Relaxed surfaces of CsSb8Te4Zr6Ge12Nb6 (Fmmm)

Miller indices refer to the conventional cell with roughly a = 5.3 Å, b = 15.8 Å, c = 41.9 Å. A slab's termination, or an adsorbate's site, needn't be the most stable one. Unless it was free, the lattice is the bulk crystal's, which may come from another functional.

A (122) slab (5 Cs, 60 Ge, 30 Nb, 40 Sb, 20 Te and 30 Zr atoms), relaxed in r2SCAN+rVV10:
185
Lattice="19.0423 0 0 -6.5861 21.5131 0 0 0 29.0517" pbc="T T F"
Te 2.23 2.989 8.03
Sb 10.543 16.937 8.289
Ge 9.386 14.548 8.972
Ge 1.865 6.609 9.329
Nb 7.527 12.655 9.328
Te -4.412 18.036 9.306
Sb -2.279 11.434 9.385
Zr 0.261 4.267 9.619
Sb 7.367 9.781 9.72
Ge 3.371 14.811 9.696
Ge 12.816 14.708 9.777
Zr 5.116 16.889 9.81
Ge 5.556 6.647 9.964
Sb 1.331 11.575 9.974
Nb 11.017 12.773 10.026
Cs -6.145 21.496 9.985
Te 12.896 3.389 10.089
Zr 3.515 4.459 10.139
Ge 15.032 6.793 10.066
Nb -2.188 8.61 10.175
Ge 7.015 14.965 10.269
Sb 2.578 17.764 10.446
Sb 11.03 9.91 10.465
Sb 5.133 11.846 10.541
Ge -2.605 14.94 10.47
Zr 8.855 17.163 10.514
Ge -0.367 6.737 10.623
Te 16.816 3.487 10.736
Ge 9.193 6.7 10.696
Nb 14.661 12.92 10.653
Nb 1.433 8.754 10.832
Zr 7.321 4.731 10.891
Zr 12.438 17.244 10.993
Sb 14.59 9.935 11.089
Ge 1.053 15.102 11.113
Ge 10.648 15.093 11.204
Nb -0.767 13.079 11.307
Te 6.569 18.853 11.306
Ge 3.353 6.888 11.394
Ge 12.808 6.898 11.424
Nb 5.182 8.935 11.421
Sb 8.858 11.864 11.523
Zr 11.095 4.729 11.686
Ge 4.775 15.197 11.838
Zr -3.087 17.47 11.761
Sb 1.496 3.362 11.935
Sb -0.707 10.22 11.882
Nb 2.89 13.223 11.931
Ge 14.283 15.242 11.895
Ge 7.004 7.018 12.135
Nb 8.836 9.042 12.133
Zr 14.577 4.77 12.182
Ge 16.487 6.947 12.185
Sb 12.483 12.058 12.245
Te 10.309 18.978 12.187
Cs 11.249 0.532 12.268
Te 5.168 3.454 12.328
Sb 2.943 10.354 12.513
Ge -1.132 15.464 12.533
Nb 6.621 13.372 12.631
Ge 8.423 15.394 12.582
Zr 0.754 17.576 12.621
Ge 1.086 7.1 12.883
Ge 10.62 7.142 12.911
Nb 12.45 9.182 12.887
Sb -2.95 12.226 12.941
Zr -0.757 4.908 12.983
Sb -5.192 19.072 12.972
Te 8.812 3.564 13.108
Zr 4.374 17.72 13.106
Sb 6.605 10.493 13.262
Ge 2.553 15.543 13.293
Ge 12.092 15.595 13.344
Nb 10.283 13.534 13.415
Nb 16.116 9.322 13.541
Te -1.451 19.239 13.483
Ge 14.262 7.246 13.598
Ge 4.796 7.278 13.564
Sb 0.723 12.422 13.621
Zr 2.983 5.106 13.731
Zr 8.049 17.946 13.891
Sb 10.274 10.614 14.047
Ge 6.234 15.755 13.974
Sb 12.491 3.838 14.057
Nb 13.912 13.691 14.147
Ge -3.302 15.737 14.052
Ge -1.081 7.439 14.294
Ge 8.44 7.398 14.331
Nb 0.768 9.463 14.254
Sb 4.391 12.564 14.274
Zr 6.602 5.206 14.366
Te 2.254 19.401 14.369
Cs 2.935 0.899 14.526
Te 16.072 3.909 14.682
Ge 9.887 15.913 14.72
Zr 11.725 18.104 14.685
Sb 13.935 10.746 14.777
Nb -1.484 13.847 14.798
Ge 0.365 15.871 14.757
Nb 4.414 9.619 14.905
Ge 2.586 7.573 15
Sb 8.052 12.696 15.005
Sb 5.835 19.472 14.995
Ge 12.092 7.556 15.078
Zr 10.277 5.364 15.16
Zr -3.699 18.205 15.32
Sb -1.439 10.888 15.431
Nb 2.21 13.988 15.511
Ge 13.53 16.032 15.488
Ge 4.064 16.065 15.454
Te 0.735 4.071 15.569
Nb 8.043 9.776 15.637
Ge 6.234 7.715 15.708
Ge 15.773 7.768 15.758
Sb 11.721 12.817 15.79
Zr 13.953 5.591 15.946
Te 9.514 19.746 15.944
Sb 4.476 4.238 16.08
Sb 2.234 11.085 16.111
Ge 7.706 16.168 16.141
Zr 0.041 18.402 16.069
Nb 5.877 14.129 16.165
Ge -1.802 16.21 16.169
Zr -1.47 5.734 16.43
Nb 11.705 9.938 16.421
Ge 0.415 7.846 16.519
Ge 9.903 7.917 16.47
Sb -3.659 12.956 16.538
Te -5.884 19.856 16.723
Cs 13.663 1.265 16.784
Sb 5.843 11.252 16.807
Te 8.017 4.332 16.865
Nb 9.491 14.269 16.919
Ge 11.322 16.292 16.917
Ge 1.84 16.364 16.866
Zr 3.75 18.54 16.87
Nb 15.436 10.087 17.121
Sb -2.212 19.948 17.117
Ge 4.044 8.068 17.157
Ge 13.551 8.114 17.214
Sb -0.01 13.09 17.17
Zr 2.371 5.84 17.29
Zr 7.231 18.581 17.366
Sb 9.468 11.446 17.528
Nb 13.144 14.375 17.631
Ge 5.518 16.412 17.628
Te 11.757 4.458 17.745
Nb 0.051 10.232 17.744
Ge -4.069 16.422 17.658
Ge 7.678 8.217 17.848
Ge -1.769 8.209 17.939
Sb 3.736 13.375 17.963
Zr 5.888 6.066 18.059
Nb -2.149 14.556 18.219
Zr 11.006 18.579 18.16
Te 1.51 19.824 18.316
Nb 3.665 10.39 18.399
Ge -0.349 16.573 18.428
Ge 9.133 16.61 18.355
Zr 9.471 6.147 18.537
Sb 13.193 11.464 18.511
Sb 15.748 5.546 18.606
Ge 1.888 8.37 18.582
Sb 7.296 13.401 18.586
Ge 11.311 8.346 18.783
Nb 1.472 14.7 18.876
Zr -4.231 18.851 18.913
Nb 7.309 10.537 19.026
Ge 3.295 16.517 18.985
Te 5.43 19.922 18.963
Cs 5.429 1.814 19.067
Sb -2.048 11.735 19.077
Ge 12.771 16.663 19.088
Zr 13.211 6.422 19.241
Ge 5.51 8.603 19.275
Sb 10.959 13.529 19.332
Ge 14.956 8.499 19.356
Zr -0.977 19.043 19.432
Te 3.696 5.274 19.745
Nb 10.799 10.655 19.723
Sb 1.563 11.876 19.667
Ge -2.581 16.701 19.723
Ge 8.941 8.762 20.08
Sb 7.783 6.373 20.763
Te -2.946 20.321 21.021

A (034) slab (5 Cs, 60 Ge, 30 Nb, 40 Sb, 20 Te and 30 Zr atoms), relaxed in r2SCAN+rVV10 with the first 73 atoms held:
185
Lattice="5.2863 0 0 2.6431 70.673 0 0 0 27.9458" pbc="T T F"
Sb 2.643 2.679 12.023
Sb 5.286 26.237 12.023
Sb 2.643 49.791 12.025
Zr 2.643 20.262 12.054
Zr 5.286 43.829 12.074
Zr 2.643 67.407 12.052
Ge 1.322 22.789 12.276
Ge 3.965 22.789 12.276
Ge 3.968 46.345 12.27
Ge 6.605 46.345 12.27
Ge 3.968 69.908 12.281
Ge 6.605 69.908 12.281
Nb 5.286 1.641 12.545
Nb 2.643 25.197 12.544
Nb 5.286 48.75 12.547
Sb 5.286 66.215 12.649
Te 5.286 19.059 12.677
Te 2.643 42.611 12.665
Sb 2.643 12.636 12.937
Te 5.286 36.24 12.921
Te 2.643 59.792 12.909
Nb 5.286 6.537 13.041
Nb 2.643 30.101 13.039
Nb 5.286 53.654 13.043
Ge 1.324 8.943 13.305
Ge 3.962 8.943 13.305
Ge 1.324 32.506 13.316
Ge 3.962 32.506 13.316
Ge 3.965 56.062 13.31
Ge 6.608 56.062 13.31
Zr 5.286 11.444 13.535
Zr 2.643 35.022 13.512
Zr 5.286 58.589 13.532
Sb 2.643 5.498 13.563
Sb 5.286 29.06 13.561
Sb 2.643 52.614 13.563
Cs 2.643 63.575 13.973
Sb 5.286 3.862 14.383
Zr 5.286 21.455 14.434
Sb 2.643 27.416 14.385
Zr 2.643 45.032 14.411
Sb 5.286 50.978 14.383
Zr 5.286 68.56 14.414
Ge 1.322 0.414 14.635
Ge 3.965 0.414 14.635
Ge 1.319 23.97 14.63
Ge 3.968 23.97 14.63
Ge 3.968 47.533 14.64
Ge 6.605 47.533 14.64
Nb 2.643 2.823 14.903
Nb 5.286 26.375 14.907
Nb 2.643 49.939 14.905
Te 2.643 20.236 15.024
Sb 5.286 43.841 15.009
Te 2.643 67.358 15.037
Te 5.286 13.865 15.281
Te 2.643 37.417 15.269
Sb 5.286 60.934 15.297
Nb 2.643 7.726 15.399
Nb 5.286 31.279 15.402
Nb 2.643 54.836 15.4
Ge 1.324 10.132 15.676
Ge 3.962 10.132 15.676
Ge 1.322 33.687 15.67
Ge 3.965 33.687 15.67
Ge 3.968 57.242 15.665
Ge 6.605 57.242 15.665
Sb 5.286 6.685 15.921
Zr 2.643 12.647 15.872
Sb 2.643 30.239 15.922
Zr 5.286 36.215 15.892
Sb 5.286 53.797 15.922
Zr 2.643 59.743 15.894
Sb 2.643 56.571 8.026
Te 2.643 10.045 8.117
Te 5.286 33.649 8.094
Nb 5.286 51.378 8.531
Nb 5.286 4.238 8.552
Ge 1.322 6.497 8.573
Ge 3.965 6.497 8.573
Sb 5.286 26.828 8.643
Nb 2.643 27.806 8.554
Ge 1.318 30.064 8.571
Ge 3.968 30.064 8.571
Ge 3.953 53.623 8.567
Ge 6.62 53.623 8.567
Sb 2.643 3.255 8.657
Sb 2.643 50.328 8.689
Zr 5.286 9.039 8.841
Zr 2.643 32.635 8.839
Zr 5.286 56.202 8.918
Cs 5.286 37.718 9.423
Sb 5.286 1.415 9.632
Sb 2.643 18.342 9.616
Sb 2.643 24.981 9.627
Te 5.286 41.838 9.56
Sb 5.286 48.552 9.616
Te 2.643 65.436 9.605
Ge 3.98 45.315 9.843
Ge 6.593 45.315 9.843
Ge 3.953 68.898 9.85
Ge 6.619 68.898 9.85
Zr 5.286 19.328 9.885
Ge 1.338 21.762 9.86
Ge 3.948 21.762 9.86
Zr 2.643 42.93 9.902
Zr 5.286 66.461 9.896
Nb 2.643 0.552 10.284
Nb 5.286 24.112 10.285
Nb 2.643 47.667 10.278
Te 5.286 11.425 10.535
Te 5.286 58.581 10.501
Sb 2.643 34.976 10.562
Nb 2.643 5.348 10.75
Nb 5.286 28.903 10.748
Nb 2.643 52.469 10.746
Ge 1.315 7.715 10.922
Ge 3.971 7.715 10.922
Ge 1.327 31.28 10.913
Ge 3.96 31.28 10.913
Ge 3.975 54.829 10.95
Ge 6.597 54.829 10.95
Zr 2.643 10.286 11.115
Zr 5.286 33.828 11.111
Zr 2.643 57.353 11.109
Sb 5.286 4.283 11.242
Sb 2.643 27.843 11.245
Sb 5.286 51.405 11.235
Cs 5.286 15.296 11.341
Cs 2.643 41.18 16.605
Sb 2.643 5.071 16.711
Sb 5.286 28.633 16.701
Sb 2.643 52.193 16.703
Zr 2.643 22.649 16.835
Zr 5.286 46.19 16.831
Zr 2.643 69.796 16.836
Ge 1.332 1.647 16.996
Ge 3.954 1.647 16.996
Ge 1.316 25.197 17.033
Ge 3.97 25.197 17.033
Ge 3.958 48.761 17.024
Ge 6.614 48.761 17.024
Nb 5.286 4.007 17.2
Nb 2.643 27.573 17.198
Nb 5.286 51.129 17.196
Sb 5.286 21.5 17.383
Te 2.643 45.051 17.41
Te 5.286 68.568 17.445
Nb 5.286 8.809 17.667
Nb 2.643 32.364 17.661
Nb 5.286 55.924 17.661
Zr 5.286 13.546 18.044
Zr 5.286 60.688 18.05
Ge 1.336 11.161 18.103
Ge 3.95 11.161 18.103
Ge 1.305 34.715 18.086
Ge 3.981 34.715 18.086
Zr 2.643 37.148 18.061
Ge 3.953 58.251 18.096
Ge 6.619 58.251 18.096
Sb 2.643 7.924 18.33
Sb 5.286 31.496 18.319
Sb 5.286 38.134 18.33
Sb 2.643 55.061 18.314
Te 2.643 61.714 18.341
Te 2.643 14.638 18.386
Cs 2.643 18.758 18.523
Zr 2.643 0.274 19.028
Zr 5.286 23.841 19.106
Zr 2.643 47.438 19.105
Sb 5.286 6.148 19.257
Sb 2.643 29.649 19.303
Sb 5.286 53.221 19.288
Ge 1.31 2.853 19.379
Ge 3.977 2.853 19.379
Nb 2.643 5.098 19.415
Ge 1.325 26.412 19.374
Ge 3.961 26.412 19.374
Nb 5.286 28.671 19.392
Ge 3.965 49.979 19.373
Ge 6.608 49.979 19.373
Nb 2.643 52.238 19.394
Te 5.286 46.431 19.829
Te 2.643 22.828 19.852
Sb 2.643 70.578 19.92

A (011) slab (4 Cs, 48 Ge, 24 Nb, 32 Sb, 16 Te and 24 Zr atoms), relaxed in r2SCAN+rVV10:
148
Lattice="10.5726 0 0 0 22.4987 0 0 0 31.2042" pbc="T T F"
Cs 0 0.429 8.69
Te 0 4.354 8.703
Te 5.286 4.393 8.717
Sb 2.641 12.805 8.945
Sb 7.931 12.805 8.945
Nb 0 13.839 8.923
Nb 5.286 13.829 8.922
Sb 2.63 19.169 9.043
Sb 7.943 19.169 9.043
Zr 2.653 5.351 9.211
Zr 7.92 5.351 9.211
Ge 1.334 16.065 9.181
Ge 3.956 16.057 9.179
Ge 6.617 16.057 9.179
Ge 9.239 16.065 9.181
Ge 1.313 7.734 9.442
Ge 3.977 7.737 9.444
Ge 6.596 7.737 9.444
Ge 9.259 7.734 9.442
Sb 0 10.926 9.702
Sb 5.286 10.927 9.706
Zr 5.286 18.575 9.835
Zr 0 18.571 9.864
Nb 2.643 9.993 10.219
Nb 7.93 9.993 10.219
Nb 2.643 14.666 11.242
Nb 7.93 14.666 11.242
Zr 0 5.999 11.456
Zr 5.286 6.001 11.456
Sb 0 13.554 11.613
Sb 5.286 13.553 11.614
Ge 1.308 16.972 11.712
Ge 3.982 16.976 11.7
Ge 6.591 16.976 11.7
Ge 9.265 16.972 11.712
Te 0 20.77 11.747
Te 5.286 20.774 11.703
Te 2.642 4.634 11.904
Te 7.931 4.634 11.904
Ge 1.324 8.415 11.997
Ge 3.962 8.417 12
Ge 6.611 8.417 12
Ge 9.249 8.415 11.997
Zr 2.65 19.458 12.146
Zr 7.922 19.458 12.146
Sb 2.643 11.883 12.235
Sb 7.93 11.883 12.235
Nb 0 10.77 12.634
Nb 5.286 10.77 12.636
Nb 0 15.558 13.683
Nb 5.286 15.559 13.68
Zr 2.644 6.809 14.004
Zr 7.928 6.809 14.004
Sb 2.644 14.461 14.058
Sb 7.929 14.461 14.058
Ge 1.325 17.918 14.18
Ge 3.962 17.917 14.176
Ge 6.611 17.917 14.176
Ge 9.247 17.918 14.18
Te 2.644 21.628 14.218
Te 7.928 21.628 14.218
Sb 0 5.56 14.384
Sb 5.286 5.564 14.39
Ge 1.321 9.269 14.512
Ge 3.966 9.268 14.516
Ge 6.606 9.268 14.516
Ge 9.251 9.269 14.512
Sb 0 12.727 14.697
Sb 5.286 12.727 14.7
Zr 0 20.414 14.729
Zr 5.286 20.411 14.71
Nb 2.643 11.618 15.096
Nb 7.929 11.618 15.096
Cs 2.654 2.787 15.602
Cs 7.919 2.787 15.602
Nb 2.643 16.455 16.109
Nb 7.929 16.455 16.109
Zr 0 7.659 16.475
Zr 5.286 7.662 16.495
Sb 0 15.346 16.507
Sb 5.286 15.346 16.504
Ge 1.321 18.805 16.693
Ge 3.966 18.805 16.688
Ge 6.606 18.805 16.688
Ge 9.251 18.805 16.693
Sb 0 0.015 16.82
Sb 5.286 0.01 16.814
Te 2.644 6.445 16.986
Te 7.928 6.445 16.986
Ge 1.325 10.155 17.024
Ge 3.962 10.156 17.028
Ge 6.611 10.156 17.028
Ge 9.247 10.155 17.024
Sb 2.644 13.612 17.146
Sb 7.929 13.612 17.146
Zr 2.644 21.264 17.2
Zr 7.928 21.264 17.2
Nb 0 12.515 17.521
Nb 5.286 12.514 17.524
Nb 0 17.303 18.571
Nb 5.286 17.303 18.568
Sb 2.643 16.19 18.969
Sb 7.93 16.19 18.969
Zr 2.65 8.615 19.058
Zr 7.922 8.615 19.058
Ge 1.324 19.658 19.207
Ge 3.962 19.656 19.205
Ge 6.611 19.656 19.205
Ge 9.249 19.658 19.207
Te 2.642 0.941 19.301
Te 7.931 0.941 19.301
Te 0 7.303 19.458
Te 5.286 7.299 19.501
Ge 1.308 11.101 19.492
Ge 3.982 11.097 19.504
Ge 6.591 11.097 19.504
Ge 9.265 11.101 19.492
Sb 0 14.519 19.591
Sb 5.286 14.52 19.59
Zr 0 22.074 19.748
Zr 5.286 22.073 19.748
Nb 2.643 13.407 19.963
Nb 7.93 13.407 19.963
Nb 2.643 18.08 20.986
Nb 7.93 18.08 20.986
Zr 0 9.502 21.34
Zr 5.286 9.498 21.369
Sb 0 17.147 21.502
Sb 5.286 17.146 21.498
Ge 1.313 20.339 21.762
Ge 3.977 20.336 21.76
Ge 6.596 20.336 21.76
Ge 9.259 20.339 21.762
Zr 2.653 0.224 21.993
Zr 7.92 0.224 21.993
Ge 1.334 12.008 22.023
Ge 3.956 12.016 22.025
Ge 6.617 12.016 22.025
Ge 9.239 12.008 22.023
Sb 2.63 8.904 22.161
Sb 7.943 8.904 22.161
Nb 0 14.234 22.282
Nb 5.286 14.244 22.282
Sb 2.641 15.268 22.259
Sb 7.931 15.268 22.259
Te 0 1.22 22.501
Te 5.286 1.182 22.487
Cs 0 5.146 22.514

A (021) slab (3 Cs, 36 Ge, 18 Nb, 24 Sb, 12 Te and 18 Zr atoms), relaxed in r2SCAN+rVV10 with the first 46 atoms held:
111
Lattice="5.2863 0 0 2.6431 42.8561 0 0 0 29.852" pbc="T T F"
Nb 5.286 28.997 12.585
Ge 3.962 35.329 12.743
Ge 6.611 35.329 12.743
Ge 1.322 5.577 12.959
Ge 3.965 5.577 12.959
Nb 2.643 11.902 13.112
Sb 5.286 10.76 13.328
Zr 2.643 24.909 13.353
Te 5.286 39.027 13.392
Sb 5.286 23.6 13.599
Zr 2.643 37.693 13.624
Sb 2.643 8.961 13.666
Nb 5.286 7.818 13.88
Ge 1.319 14.142 14.029
Ge 3.968 14.142 14.029
Cs 2.643 20.696 14.145
Ge 3.968 27.251 14.262
Ge 6.605 27.251 14.262
Nb 5.286 33.575 14.411
Sb 2.643 32.432 14.625
Zr 2.643 3.7 14.666
Sb 5.286 17.793 14.691
Te 5.286 2.366 14.899
Zr 2.643 16.484 14.937
Sb 5.286 30.633 14.963
Nb 2.643 29.491 15.179
Ge 3.965 35.816 15.331
Ge 6.608 35.816 15.331
Ge 1.324 6.064 15.547
Ge 3.962 6.064 15.547
Nb 5.286 12.396 15.706
Sb 2.643 11.252 15.921
Zr 5.286 25.368 15.942
Te 2.643 39.512 15.972
Te 2.643 24.04 16.209
Zr 5.286 38.185 16.24
Sb 5.286 9.445 16.261
Nb 2.643 8.3 16.476
Ge 1.319 14.632 16.634
Ge 3.968 14.632 16.634
Ge 3.965 27.736 16.85
Ge 6.608 27.736 16.85
Nb 2.643 34.062 17.003
Zr 5.286 4.213 17.244
Sb 5.286 32.919 17.219
Te 2.643 18.33 17.283
Te 5.286 37.309 7.897
Zr 2.643 36.676 8.775
Sb 5.286 2.046 9.161
Zr 2.643 2.898 9.727
Cs 5.286 41.428 9.988
Ge 3.977 34.673 10.191
Ge 6.595 34.673 10.191
Ge 1.307 5.263 10.352
Ge 3.98 5.263 10.352
Sb 2.643 10.522 10.535
Te 2.643 23.624 10.459
Nb 5.286 11.47 10.75
Sb 2.643 38.566 10.796
Sb 5.286 8.392 11.014
Zr 5.286 24.522 11.008
Zr 5.286 37.158 11.038
Nb 2.643 7.407 11.403
Ge 1.321 13.636 11.389
Ge 3.966 13.636 11.389
Ge 3.95 26.891 11.634
Ge 6.622 26.891 11.634
Sb 5.286 32.019 11.947
Nb 2.643 33.09 11.943
Zr 5.286 3.246 12.026
Te 2.643 17.153 11.98
Te 2.643 1.829 12.327
Sb 2.643 30.032 12.278
Zr 5.286 16.019 12.398
Sb 2.643 2.996 17.515
Zr 5.286 17.001 17.462
Sb 2.643 31.141 17.523
Nb 5.286 29.977 17.707
Ge 3.975 36.284 17.958
Ge 6.597 36.284 17.958
Ge 1.326 6.601 18.196
Ge 3.961 6.601 18.196
Nb 2.643 12.866 18.234
Cs 5.286 0.065 18.476
Sb 5.286 11.699 18.47
Zr 2.643 25.886 18.484
Sb 5.286 39.985 18.579
Sb 2.643 9.992 18.786
Te 5.286 24.739 18.88
Zr 2.643 38.599 18.858
Nb 5.286 8.832 19.004
Ge 1.317 15.114 19.249
Ge 3.969 15.114 19.249
Ge 3.964 28.251 19.472
Ge 6.609 28.251 19.472
Nb 5.286 34.46 19.501
Zr 2.643 4.742 19.822
Sb 2.643 33.466 19.875
Nb 2.643 30.414 20.11
Te 5.286 3.609 20.252
Sb 5.286 31.352 20.296
Nb 5.286 13.294 20.613
Ge 3.951 36.58 20.561
Ge 6.621 36.58 20.561
Ge 1.322 7.152 20.804
Ge 3.964 7.152 20.804
Zr 5.286 38.958 21.146
Sb 2.643 12.521 21.152
Nb 2.643 9.349 21.382
Sb 5.286 10.254 21.582
Te 2.643 39.865 21.735
